Relaxed structures from a DFT study of the reaction NH3(g) + H* → NH2* + H2(g) (exchange with a surface group; the two bonds swap partners) at a surface Si atom at a step's edge on H-covered 4H-SiC(000-1) with bilayer steps

They can include metastable forms and reference structures, such as a clean host or a free molecule. Learned potentials proposed many of the starting structures, and made any amorphous part.

A slab (C80H75NSi80), relaxed in r2SCAN+rVV10 with the first 96 atoms held:
236
Lattice="12.2996 0 0 0 21.3035 0 0 0 22.5" pbc="T T F"
H 0 0 6
H 3.075 0 6
H 6.15 0 6
H 9.225 0 6
H 1.537 2.663 6
H 4.612 2.663 6
H 7.687 2.663 6
H 10.762 2.663 6
H 0 5.326 6
H 3.075 5.326 6
H 6.15 5.326 6
H 9.225 5.326 6
H 1.537 7.989 6
H 4.612 7.989 6
H 7.687 7.989 6
H 10.762 7.989 6
H 0 10.652 6
H 3.075 10.652 6
H 6.15 10.652 6
H 9.225 10.652 6
H 1.537 13.315 6
H 4.612 13.315 6
H 7.687 13.315 6
H 10.762 13.315 6
H 0 15.978 6
H 3.075 15.978 6
H 6.15 15.978 6
H 9.225 15.978 6
H 1.537 18.641 6
H 4.612 18.641 6
H 7.687 18.641 6
H 10.762 18.641 6
Si 0 0 7.49
Si 3.075 0 7.49
Si 6.15 0 7.49
Si 9.225 0 7.49
Si 1.537 2.663 7.49
Si 4.612 2.663 7.49
Si 7.687 2.663 7.49
Si 10.762 2.663 7.49
Si 0 5.326 7.49
Si 3.075 5.326 7.49
Si 6.15 5.326 7.49
Si 9.225 5.326 7.49
Si 1.537 7.989 7.49
Si 4.612 7.989 7.49
Si 7.687 7.989 7.49
Si 10.762 7.989 7.49
Si 0 10.652 7.49
Si 3.075 10.652 7.49
Si 6.15 10.652 7.49
Si 9.225 10.652 7.49
Si 1.537 13.315 7.49
Si 4.612 13.315 7.49
Si 7.687 13.315 7.49
Si 10.762 13.315 7.49
Si 0 15.978 7.49
Si 3.075 15.978 7.49
Si 6.15 15.978 7.49
Si 9.225 15.978 7.49
Si 1.537 18.641 7.49
Si 4.612 18.641 7.49
Si 7.687 18.641 7.49
Si 10.762 18.641 7.49
C 0 1.775 8.117
C 3.075 1.775 8.117
C 6.15 1.775 8.117
C 9.225 1.775 8.117
C 1.537 4.438 8.117
C 4.612 4.438 8.117
C 7.687 4.438 8.117
C 10.762 4.438 8.117
C 0 7.101 8.117
C 3.075 7.101 8.117
C 6.15 7.101 8.117
C 9.225 7.101 8.117
C 1.537 9.764 8.117
C 4.612 9.764 8.117
C 7.687 9.764 8.117
C 10.762 9.764 8.117
C 0 12.427 8.117
C 3.075 12.427 8.117
C 6.15 12.427 8.117
C 9.225 12.427 8.117
C 1.537 15.09 8.117
C 4.612 15.09 8.117
C 7.687 15.09 8.117
C 10.762 15.09 8.117
C 0 17.753 8.117
C 3.075 17.753 8.117
C 6.15 17.753 8.117
C 9.225 17.753 8.117
C 1.537 20.416 8.117
C 4.612 20.416 8.117
C 7.687 20.416 8.117
C 10.762 20.416 8.117
Si 0.001 1.779 10.002
Si 3.076 1.781 10.003
Si 6.149 1.781 10.003
Si 9.224 1.779 10.002
Si 1.541 4.439 10
Si 4.612 4.438 10
Si 7.685 4.439 10
Si 10.762 4.44 9.999
Si 0 7.102 9.999
Si 3.075 7.102 9.998
Si 6.149 7.102 9.998
Si 9.224 7.102 10
Si 1.537 9.761 9.999
Si 4.612 9.761 9.999
Si 7.688 9.761 9.999
Si 10.762 9.76 10
Si 0 12.422 9.999
Si 3.075 12.422 9.998
Si 6.15 12.422 9.998
Si 9.225 12.422 9.998
Si 1.537 15.089 10.008
Si 4.612 15.089 10.008
Si 7.687 15.089 10.008
Si 10.762 15.089 10.008
Si 0 17.747 10.014
Si 3.075 17.747 10.014
Si 6.15 17.747 10.014
Si 9.225 17.747 10.014
Si 1.538 20.423 9.986
Si 4.612 20.424 9.986
Si 7.687 20.423 9.986
Si 10.762 20.423 9.986
C 1.538 0.889 10.59
C 4.612 0.889 10.591
C 7.687 0.889 10.59
C 10.762 0.889 10.59
C 0 3.555 10.592
C 3.075 3.555 10.591
C 6.149 3.555 10.591
C 9.225 3.555 10.591
C 1.538 6.216 10.583
C 4.612 6.217 10.578
C 7.687 6.216 10.582
C 10.762 6.216 10.583
C 0 8.874 10.632
C 3.075 8.874 10.632
C 6.15 8.874 10.632
C 9.224 8.873 10.632
C 1.537 11.533 10.63
C 4.612 11.533 10.63
C 7.687 11.533 10.63
C 10.762 11.533 10.63
C 0 14.194 10.629
C 3.075 14.194 10.629
C 6.15 14.194 10.629
C 9.225 14.194 10.629
C 0 19.537 10.567
C 3.075 19.537 10.567
C 6.15 19.537 10.567
C 9.225 19.537 10.567
C 1.537 16.866 10.664
C 4.612 16.866 10.664
C 7.687 16.866 10.664
C 10.762 16.866 10.664
H 1.539 0.885 11.692
H 4.613 0.889 11.692
H 7.686 0.884 11.692
H 10.762 0.883 11.692
H 0.002 3.558 11.693
H 3.101 3.562 11.692
H 6.126 3.561 11.692
H 9.224 3.557 11.692
H 1.537 6.2 11.682
H 4.613 6.195 11.675
H 7.687 6.199 11.682
H 10.762 6.2 11.682
H 0 19.584 11.661
H 3.075 19.584 11.661
H 6.15 19.584 11.661
H 9.225 19.584 11.661
Si -0.001 8.868 12.512
Si 3.074 8.873 12.51
Si 6.15 8.872 12.51
Si 9.224 8.868 12.512
Si 1.537 11.517 12.52
Si 4.612 11.518 12.52
Si 7.687 11.517 12.52
Si 10.762 11.516 12.52
Si 0 14.173 12.516
Si 3.075 14.173 12.516
Si 6.15 14.173 12.516
Si 9.225 14.173 12.516
Si 1.537 16.842 12.564
Si 4.612 16.842 12.564
Si 7.687 16.842 12.564
Si 10.762 16.842 12.564
H 0.002 7.467 13.04
H 3.073 7.469 13.039
H 6.151 7.469 13.041
H 9.218 7.467 13.041
C 1.537 9.736 13.122
C 4.612 9.735 13.122
C 7.687 9.736 13.122
C 10.762 9.735 13.122
C 0 12.397 13.118
C 3.075 12.397 13.118
C 6.15 12.397 13.117
C 9.225 12.397 13.117
C 1.537 15.049 13.115
C 4.612 15.049 13.115
C 7.687 15.049 13.115
C 10.762 15.049 13.115
C 0 17.598 13.314
C 3.075 17.598 13.314
C 6.15 17.599 13.314
C 9.225 17.599 13.314
H 0 18.689 13.303
H 3.075 18.689 13.303
H 6.15 18.689 13.303
H 9.224 18.689 13.303
H 3.741 5.383 13.793
H 5.355 5.362 13.835
N 4.538 4.762 13.888
H 1.538 9.739 14.221
H 4.611 9.739 14.221
H 7.687 9.74 14.221
H 10.762 9.738 14.221
H 0 12.405 14.218
H 3.075 12.406 14.218
H 6.15 12.406 14.218
H 9.224 12.405 14.218
H 1.537 15.037 14.216
H 4.612 15.038 14.216
H 7.687 15.038 14.216
H 10.762 15.038 14.216
H 0 17.296 14.37
H 3.075 17.296 14.37
H 6.15 17.296 14.37
H 9.225 17.296 14.37
H 4.509 4.407 14.838

A slab (C80H75NSi80), relaxed in r2SCAN+rVV10 with the first 96 atoms held:
236
Lattice="12.2996 0 0 0 21.3035 0 0 0 22.5" pbc="T T F"
H 0 0 6
H 3.075 0 6
H 6.15 0 6
H 9.225 0 6
H 1.537 2.663 6
H 4.612 2.663 6
H 7.687 2.663 6
H 10.762 2.663 6
H 0 5.326 6
H 3.075 5.326 6
H 6.15 5.326 6
H 9.225 5.326 6
H 1.537 7.989 6
H 4.612 7.989 6
H 7.687 7.989 6
H 10.762 7.989 6
H 0 10.652 6
H 3.075 10.652 6
H 6.15 10.652 6
H 9.225 10.652 6
H 1.537 13.315 6
H 4.612 13.315 6
H 7.687 13.315 6
H 10.762 13.315 6
H 0 15.978 6
H 3.075 15.978 6
H 6.15 15.978 6
H 9.225 15.978 6
H 1.537 18.641 6
H 4.612 18.641 6
H 7.687 18.641 6
H 10.762 18.641 6
Si 0 0 7.49
Si 3.075 0 7.49
Si 6.15 0 7.49
Si 9.225 0 7.49
Si 1.537 2.663 7.49
Si 4.612 2.663 7.49
Si 7.687 2.663 7.49
Si 10.762 2.663 7.49
Si 0 5.326 7.49
Si 3.075 5.326 7.49
Si 6.15 5.326 7.49
Si 9.225 5.326 7.49
Si 1.537 7.989 7.49
Si 4.612 7.989 7.49
Si 7.687 7.989 7.49
Si 10.762 7.989 7.49
Si 0 10.652 7.49
Si 3.075 10.652 7.49
Si 6.15 10.652 7.49
Si 9.225 10.652 7.49
Si 1.537 13.315 7.49
Si 4.612 13.315 7.49
Si 7.687 13.315 7.49
Si 10.762 13.315 7.49
Si 0 15.978 7.49
Si 3.075 15.978 7.49
Si 6.15 15.978 7.49
Si 9.225 15.978 7.49
Si 1.537 18.641 7.49
Si 4.612 18.641 7.49
Si 7.687 18.641 7.49
Si 10.762 18.641 7.49
C 0 1.775 8.117
C 3.075 1.775 8.117
C 6.15 1.775 8.117
C 9.225 1.775 8.117
C 1.537 4.438 8.117
C 4.612 4.438 8.117
C 7.687 4.438 8.117
C 10.762 4.438 8.117
C 0 7.101 8.117
C 3.075 7.101 8.117
C 6.15 7.101 8.117
C 9.225 7.101 8.117
C 1.537 9.764 8.117
C 4.612 9.764 8.117
C 7.687 9.764 8.117
C 10.762 9.764 8.117
C 0 12.427 8.117
C 3.075 12.427 8.117
C 6.15 12.427 8.117
C 9.225 12.427 8.117
C 1.537 15.09 8.117
C 4.612 15.09 8.117
C 7.687 15.09 8.117
C 10.762 15.09 8.117
C 0 17.753 8.117
C 3.075 17.753 8.117
C 6.15 17.753 8.117
C 9.225 17.753 8.117
C 1.537 20.416 8.117
C 4.612 20.416 8.117
C 7.687 20.416 8.117
C 10.762 20.416 8.117
Si 0 1.779 10.002
Si 3.075 1.779 10.002
Si 6.15 1.779 10.002
Si 9.225 1.779 10.002
Si 1.537 4.441 9.998
Si 4.612 4.441 9.998
Si 7.687 4.441 9.998
Si 10.762 4.441 9.998
Si 0 7.104 10
Si 3.075 7.104 10
Si 6.15 7.104 9.999
Si 9.225 7.104 10
Si 1.538 9.761 10
Si 4.612 9.761 9.999
Si 7.688 9.761 9.999
Si 10.762 9.761 10
Si 0 12.422 9.999
Si 3.075 12.422 9.999
Si 6.15 12.422 9.999
Si 9.224 12.422 9.999
Si 1.538 15.088 10.008
Si 4.612 15.088 10.008
Si 7.687 15.088 10.008
Si 10.762 15.088 10.008
Si 0 17.746 10.014
Si 3.075 17.746 10.014
Si 6.15 17.746 10.014
Si 9.225 17.746 10.014
Si 1.537 20.422 9.986
Si 4.612 20.422 9.986
Si 7.687 20.422 9.986
Si 10.762 20.422 9.986
C 1.537 0.889 10.59
C 4.612 0.889 10.59
C 7.687 0.889 10.59
C 10.762 0.889 10.59
C 0 3.555 10.591
C 3.075 3.555 10.591
C 6.15 3.555 10.591
C 9.225 3.555 10.591
C 1.537 6.216 10.583
C 4.612 6.216 10.582
C 7.687 6.216 10.582
C 10.762 6.216 10.583
C 0 8.874 10.633
C 3.075 8.873 10.633
C 6.15 8.874 10.629
C 9.224 8.874 10.633
C 1.538 11.533 10.63
C 4.612 11.534 10.629
C 7.687 11.533 10.63
C 10.762 11.533 10.63
C 0 14.194 10.629
C 3.075 14.194 10.629
C 6.15 14.194 10.629
C 9.225 14.194 10.629
C 0 19.537 10.567
C 3.075 19.537 10.567
C 6.15 19.537 10.567
C 9.225 19.537 10.567
C 1.537 16.866 10.664
C 4.612 16.866 10.664
C 7.687 16.866 10.664
C 10.762 16.866 10.664
H 1.537 0.883 11.692
H 4.612 0.883 11.692
H 7.687 0.883 11.692
H 10.762 0.883 11.692
H 0 3.558 11.692
H 3.075 3.558 11.692
H 6.15 3.558 11.692
H 9.225 3.558 11.692
H 1.538 6.201 11.682
H 4.611 6.2 11.682
H 7.688 6.201 11.682
H 10.762 6.201 11.682
H 0 19.583 11.661
H 3.075 19.584 11.661
H 6.15 19.583 11.661
H 9.225 19.584 11.661
Si 0 8.869 12.514
Si 3.078 8.872 12.514
Si 6.149 8.878 12.508
Si 9.223 8.869 12.516
Si 1.538 11.516 12.521
Si 4.613 11.516 12.519
Si 7.686 11.515 12.521
Si 10.762 11.516 12.521
Si 0 14.173 12.517
Si 3.075 14.172 12.517
Si 6.15 14.172 12.518
Si 9.224 14.172 12.517
Si 1.537 16.842 12.564
Si 4.612 16.842 12.564
Si 7.687 16.842 12.564
Si 10.762 16.842 12.564
H 0 7.467 13.04
H 3.08 7.469 13.044
H 6.147 7.467 13.022
H 9.223 7.467 13.042
C 1.538 9.735 13.123
C 4.613 9.738 13.119
C 7.686 9.736 13.122
C 10.762 9.736 13.122
C 0 12.397 13.117
C 3.075 12.397 13.117
C 6.15 12.397 13.117
C 9.225 12.397 13.117
C 1.537 15.049 13.115
C 4.612 15.049 13.115
C 7.687 15.05 13.115
C 10.762 15.049 13.115
C 0 17.6 13.313
C 3.075 17.6 13.313
C 6.15 17.6 13.314
C 9.225 17.6 13.314
H 0 18.69 13.302
H 3.075 18.69 13.302
H 6.15 18.69 13.302
H 9.225 18.69 13.302
H 1.542 9.739 14.222
H 4.64 9.74 14.218
H 7.663 9.734 14.221
H 10.762 9.74 14.221
H 0 12.405 14.218
H 3.079 12.403 14.217
H 6.148 12.398 14.217
H 9.223 12.404 14.218
H 1.538 15.038 14.216
H 4.612 15.037 14.216
H 7.688 15.038 14.216
H 10.762 15.037 14.216
H 0 17.298 14.37
H 3.075 17.298 14.37
H 6.15 17.299 14.37
H 9.225 17.298 14.37
H 5.649 7.582 15.132
N 5.76 8.088 16.005
H 6.531 7.643 16.49
H 4.93 7.896 16.554

A slab (C80H75NSi80), relaxed in r2SCAN+rVV10 with the first 96 atoms held:
236
Lattice="12.2996 0 0 0 21.3035 0 0 0 22.5" pbc="T T F"
H 0 0 6
H 3.075 0 6
H 6.15 0 6
H 9.225 0 6
H 1.537 2.663 6
H 4.612 2.663 6
H 7.687 2.663 6
H 10.762 2.663 6
H 0 5.326 6
H 3.075 5.326 6
H 6.15 5.326 6
H 9.225 5.326 6
H 1.537 7.989 6
H 4.612 7.989 6
H 7.687 7.989 6
H 10.762 7.989 6
H 0 10.652 6
H 3.075 10.652 6
H 6.15 10.652 6
H 9.225 10.652 6
H 1.537 13.315 6
H 4.612 13.315 6
H 7.687 13.315 6
H 10.762 13.315 6
H 0 15.978 6
H 3.075 15.978 6
H 6.15 15.978 6
H 9.225 15.978 6
H 1.537 18.641 6
H 4.612 18.641 6
H 7.687 18.641 6
H 10.762 18.641 6
Si 0 0 7.49
Si 3.075 0 7.49
Si 6.15 0 7.49
Si 9.225 0 7.49
Si 1.537 2.663 7.49
Si 4.612 2.663 7.49
Si 7.687 2.663 7.49
Si 10.762 2.663 7.49
Si 0 5.326 7.49
Si 3.075 5.326 7.49
Si 6.15 5.326 7.49
Si 9.225 5.326 7.49
Si 1.537 7.989 7.49
Si 4.612 7.989 7.49
Si 7.687 7.989 7.49
Si 10.762 7.989 7.49
Si 0 10.652 7.49
Si 3.075 10.652 7.49
Si 6.15 10.652 7.49
Si 9.225 10.652 7.49
Si 1.537 13.315 7.49
Si 4.612 13.315 7.49
Si 7.687 13.315 7.49
Si 10.762 13.315 7.49
Si 0 15.978 7.49
Si 3.075 15.978 7.49
Si 6.15 15.978 7.49
Si 9.225 15.978 7.49
Si 1.537 18.641 7.49
Si 4.612 18.641 7.49
Si 7.687 18.641 7.49
Si 10.762 18.641 7.49
C 0 1.775 8.117
C 3.075 1.775 8.117
C 6.15 1.775 8.117
C 9.225 1.775 8.117
C 1.537 4.438 8.117
C 4.612 4.438 8.117
C 7.687 4.438 8.117
C 10.762 4.438 8.117
C 0 7.101 8.117
C 3.075 7.101 8.117
C 6.15 7.101 8.117
C 9.225 7.101 8.117
C 1.537 9.764 8.117
C 4.612 9.764 8.117
C 7.687 9.764 8.117
C 10.762 9.764 8.117
C 0 12.427 8.117
C 3.075 12.427 8.117
C 6.15 12.427 8.117
C 9.225 12.427 8.117
C 1.537 15.09 8.117
C 4.612 15.09 8.117
C 7.687 15.09 8.117
C 10.762 15.09 8.117
C 0 17.753 8.117
C 3.075 17.753 8.117
C 6.15 17.753 8.117
C 9.225 17.753 8.117
C 1.537 20.416 8.117
C 4.612 20.416 8.117
C 7.687 20.416 8.117
C 10.762 20.416 8.117
Si 0 1.779 10.002
Si 3.075 1.779 10.002
Si 6.149 1.778 10.002
Si 9.225 1.778 10.002
Si 1.537 4.441 9.998
Si 4.612 4.441 9.998
Si 7.687 4.442 9.999
Si 10.763 4.442 9.998
Si 0 7.104 10
Si 3.074 7.104 10
Si 6.15 7.104 9.999
Si 9.225 7.104 9.999
Si 1.537 9.761 10
Si 4.612 9.761 10
Si 7.687 9.761 9.999
Si 10.763 9.761 10
Si 0 12.422 9.999
Si 3.075 12.422 9.999
Si 6.15 12.422 9.999
Si 9.225 12.422 9.999
Si 1.537 15.088 10.008
Si 4.612 15.088 10.008
Si 7.687 15.088 10.008
Si 10.762 15.088 10.008
Si 0 17.746 10.014
Si 3.075 17.746 10.014
Si 6.15 17.746 10.014
Si 9.225 17.746 10.014
Si 1.537 20.422 9.986
Si 4.612 20.422 9.986
Si 7.687 20.422 9.986
Si 10.762 20.422 9.986
C 1.537 0.889 10.591
C 4.612 0.889 10.591
C 7.687 0.889 10.591
C 10.762 0.889 10.591
C 0 3.555 10.591
C 3.075 3.555 10.591
C 6.149 3.554 10.591
C 9.226 3.555 10.59
C 1.537 6.216 10.583
C 4.613 6.216 10.583
C 7.687 6.218 10.58
C 10.762 6.216 10.583
C 0 8.874 10.632
C 3.075 8.874 10.632
C 6.15 8.874 10.632
C 9.225 8.874 10.632
C 1.537 11.533 10.63
C 4.612 11.533 10.63
C 7.687 11.533 10.63
C 10.762 11.533 10.63
C 0 14.194 10.629
C 3.075 14.194 10.629
C 6.15 14.194 10.629
C 9.225 14.194 10.629
C 0 19.537 10.567
C 3.075 19.536 10.567
C 6.15 19.537 10.567
C 9.225 19.537 10.567
C 1.537 16.866 10.664
C 4.612 16.866 10.664
C 7.687 16.866 10.664
C 10.762 16.866 10.664
H 1.537 0.883 11.692
H 4.612 0.883 11.692
H 7.686 0.883 11.692
H 10.762 0.883 11.692
H 0 3.559 11.692
H 3.074 3.558 11.693
H 6.145 3.553 11.692
H 9.234 3.559 11.691
H 1.537 6.2 11.682
H 4.609 6.202 11.683
H 7.688 6.198 11.679
H 10.763 6.2 11.682
H 0 19.583 11.661
H 3.075 19.583 11.661
H 6.15 19.583 11.661
H 9.225 19.583 11.661
Si 0 8.868 12.513
Si 3.075 8.868 12.513
Si 6.149 8.87 12.512
Si 9.225 8.871 12.512
Si 1.537 11.516 12.521
Si 4.612 11.516 12.521
Si 7.687 11.516 12.521
Si 10.762 11.516 12.521
Si 0 14.173 12.517
Si 3.075 14.173 12.517
Si 6.15 14.173 12.517
Si 9.225 14.173 12.517
Si 1.537 16.842 12.565
Si 4.612 16.842 12.565
Si 7.687 16.842 12.565
Si 10.762 16.842 12.565
H 0.001 7.466 13.037
H 3.076 7.466 13.037
H 6.149 7.467 13.036
H 9.225 7.467 13.037
C 1.538 9.735 13.122
C 4.612 9.735 13.121
C 7.687 9.735 13.122
C 10.762 9.735 13.122
C 0 12.397 13.117
C 3.075 12.397 13.117
C 6.15 12.397 13.117
C 9.225 12.397 13.117
C 1.537 15.049 13.115
C 4.612 15.049 13.115
C 7.687 15.049 13.115
C 10.762 15.049 13.115
C 0 17.599 13.313
C 3.075 17.599 13.313
C 6.15 17.599 13.314
C 9.225 17.599 13.314
H 0 18.69 13.302
H 3.075 18.69 13.302
H 6.15 18.69 13.303
H 9.225 18.69 13.302
H 7.849 4.075 13.617
H 6.61 5.119 13.723
H 8.113 5.617 14.049
N 7.475 4.837 14.171
H 1.538 9.737 14.221
H 4.613 9.737 14.221
H 7.687 9.737 14.221
H 10.762 9.737 14.221
H 0 12.405 14.218
H 3.075 12.405 14.218
H 6.15 12.405 14.218
H 9.225 12.405 14.218
H 1.537 15.037 14.216
H 4.613 15.038 14.216
H 7.687 15.038 14.216
H 10.762 15.038 14.216
H 0 17.299 14.37
H 3.075 17.299 14.37
H 6.15 17.298 14.37
H 9.225 17.299 14.37

A slab (C80H73NSi80), relaxed in r2SCAN+rVV10 with the first 96 atoms held:
234
Lattice="12.2996 0 0 0 21.3035 0 0 0 22.5" pbc="T T F"
H 0 0 6
H 3.075 0 6
H 6.15 0 6
H 9.225 0 6
H 1.537 2.663 6
H 4.612 2.663 6
H 7.687 2.663 6
H 10.762 2.663 6
H 0 5.326 6
H 3.075 5.326 6
H 6.15 5.326 6
H 9.225 5.326 6
H 1.537 7.989 6
H 4.612 7.989 6
H 7.687 7.989 6
H 10.762 7.989 6
H 0 10.652 6
H 3.075 10.652 6
H 6.15 10.652 6
H 9.225 10.652 6
H 1.537 13.315 6
H 4.612 13.315 6
H 7.687 13.315 6
H 10.762 13.315 6
H 0 15.978 6
H 3.075 15.978 6
H 6.15 15.978 6
H 9.225 15.978 6
H 1.537 18.641 6
H 4.612 18.641 6
H 7.687 18.641 6
H 10.762 18.641 6
Si 0 0 7.49
Si 3.075 0 7.49
Si 6.15 0 7.49
Si 9.225 0 7.49
Si 1.537 2.663 7.49
Si 4.612 2.663 7.49
Si 7.687 2.663 7.49
Si 10.762 2.663 7.49
Si 0 5.326 7.49
Si 3.075 5.326 7.49
Si 6.15 5.326 7.49
Si 9.225 5.326 7.49
Si 1.537 7.989 7.49
Si 4.612 7.989 7.49
Si 7.687 7.989 7.49
Si 10.762 7.989 7.49
Si 0 10.652 7.49
Si 3.075 10.652 7.49
Si 6.15 10.652 7.49
Si 9.225 10.652 7.49
Si 1.537 13.315 7.49
Si 4.612 13.315 7.49
Si 7.687 13.315 7.49
Si 10.762 13.315 7.49
Si 0 15.978 7.49
Si 3.075 15.978 7.49
Si 6.15 15.978 7.49
Si 9.225 15.978 7.49
Si 1.537 18.641 7.49
Si 4.612 18.641 7.49
Si 7.687 18.641 7.49
Si 10.762 18.641 7.49
C 0 1.775 8.117
C 3.075 1.775 8.117
C 6.15 1.775 8.117
C 9.225 1.775 8.117
C 1.537 4.438 8.117
C 4.612 4.438 8.117
C 7.687 4.438 8.117
C 10.762 4.438 8.117
C 0 7.101 8.117
C 3.075 7.101 8.117
C 6.15 7.101 8.117
C 9.225 7.101 8.117
C 1.537 9.764 8.117
C 4.612 9.764 8.117
C 7.687 9.764 8.117
C 10.762 9.764 8.117
C 0 12.427 8.117
C 3.075 12.427 8.117
C 6.15 12.427 8.117
C 9.225 12.427 8.117
C 1.537 15.09 8.117
C 4.612 15.09 8.117
C 7.687 15.09 8.117
C 10.762 15.09 8.117
C 0 17.753 8.117
C 3.075 17.753 8.117
C 6.15 17.753 8.117
C 9.225 17.753 8.117
C 1.537 20.416 8.117
C 4.612 20.416 8.117
C 7.687 20.416 8.117
C 10.762 20.416 8.117
Si 0 1.779 10.002
Si 3.075 1.778 10.002
Si 6.15 1.779 10.002
Si 9.225 1.778 10.002
Si 1.537 4.441 9.998
Si 4.611 4.439 9.995
Si 7.688 4.439 9.995
Si 10.762 4.441 9.998
Si 0 7.104 10
Si 3.073 7.104 9.998
Si 6.15 7.106 10.007
Si 9.227 7.104 9.998
Si 1.538 9.761 9.999
Si 4.618 9.757 10.007
Si 7.681 9.757 10.007
Si 10.762 9.761 9.999
Si 0 12.423 9.998
Si 3.076 12.422 9.998
Si 6.15 12.423 9.997
Si 9.224 12.422 9.998
Si 1.538 15.089 10.008
Si 4.612 15.089 10.008
Si 7.687 15.089 10.008
Si 10.762 15.089 10.008
Si 0 17.747 10.014
Si 3.075 17.747 10.014
Si 6.15 17.747 10.014
Si 9.225 17.747 10.014
Si 1.537 20.422 9.986
Si 4.612 20.422 9.986
Si 7.687 20.422 9.986
Si 10.762 20.422 9.986
C 1.537 0.888 10.59
C 4.612 0.889 10.591
C 7.687 0.889 10.591
C 10.762 0.889 10.591
C 0 3.554 10.591
C 3.074 3.554 10.591
C 6.15 3.555 10.59
C 9.225 3.554 10.59
C 1.537 6.216 10.583
C 4.609 6.212 10.574
C 7.691 6.213 10.574
C 10.763 6.216 10.583
C 0 8.874 10.632
C 3.074 8.874 10.631
C 9.225 8.874 10.631
C 1.538 11.534 10.63
C 4.613 11.534 10.627
C 7.686 11.534 10.627
C 10.762 11.533 10.629
C 0 14.195 10.628
C 3.075 14.195 10.628
C 6.15 14.196 10.628
C 9.225 14.195 10.628
C 0 19.537 10.567
C 3.075 19.537 10.567
C 6.15 19.537 10.567
C 9.225 19.537 10.567
C 6.15 8.867 10.667
C 1.537 16.867 10.663
C 4.612 16.867 10.664
C 7.687 16.867 10.664
C 10.762 16.867 10.663
H 1.537 0.882 11.692
H 4.612 0.882 11.692
H 7.687 0.883 11.692
H 10.763 0.883 11.692
H 0 3.558 11.692
H 3.075 3.557 11.692
H 6.15 3.558 11.692
H 9.225 3.556 11.692
H 1.536 6.201 11.682
H 4.607 6.193 11.67
H 7.695 6.192 11.67
H 10.763 6.201 11.682
H 0 19.584 11.661
H 3.075 19.584 11.661
H 6.15 19.584 11.661
H 9.225 19.584 11.661
Si 0 8.871 12.512
Si 3.073 8.879 12.509
Si 9.225 8.879 12.509
Si 1.537 11.52 12.519
Si 4.611 11.522 12.515
Si 7.688 11.522 12.515
Si 10.762 11.52 12.519
Si 0 14.176 12.516
Si 3.074 14.176 12.516
Si 6.15 14.175 12.516
Si 9.225 14.176 12.516
Si 6.149 8.869 12.575
Si 1.537 16.845 12.564
Si 4.612 16.844 12.564
Si 7.687 16.845 12.564
Si 10.762 16.845 12.564
H 0 7.469 13.039
H 3.071 7.475 13.038
H 9.228 7.474 13.037
C 1.535 9.739 13.121
C 4.603 9.749 13.12
C 7.695 9.749 13.12
C 10.764 9.739 13.121
C 0 12.4 13.116
C 3.074 12.402 13.115
C 6.15 12.4 13.114
C 9.225 12.402 13.115
C 1.537 15.053 13.114
C 4.612 15.052 13.114
C 7.687 15.052 13.115
C 10.762 15.053 13.114
C 0 17.603 13.313
C 3.075 17.602 13.313
C 6.15 17.603 13.313
C 9.225 17.603 13.313
H 0 18.694 13.303
H 3.075 18.693 13.302
H 6.149 18.693 13.302
H 9.224 18.693 13.303
N 6.144 7.381 13.447
H 5.302 6.849 13.594
H 6.971 6.822 13.573
H 1.538 9.742 14.22
H 10.762 9.741 14.22
H 4.594 9.758 14.22
H 7.705 9.757 14.219
H 0 12.408 14.217
H 3.077 12.407 14.215
H 6.15 12.405 14.215
H 9.222 12.407 14.215
H 1.537 15.041 14.215
H 4.612 15.04 14.215
H 7.688 15.04 14.216
H 10.762 15.041 14.215
H 0 17.301 14.369
H 3.074 17.301 14.369
H 6.15 17.302 14.37
H 9.225 17.301 14.369
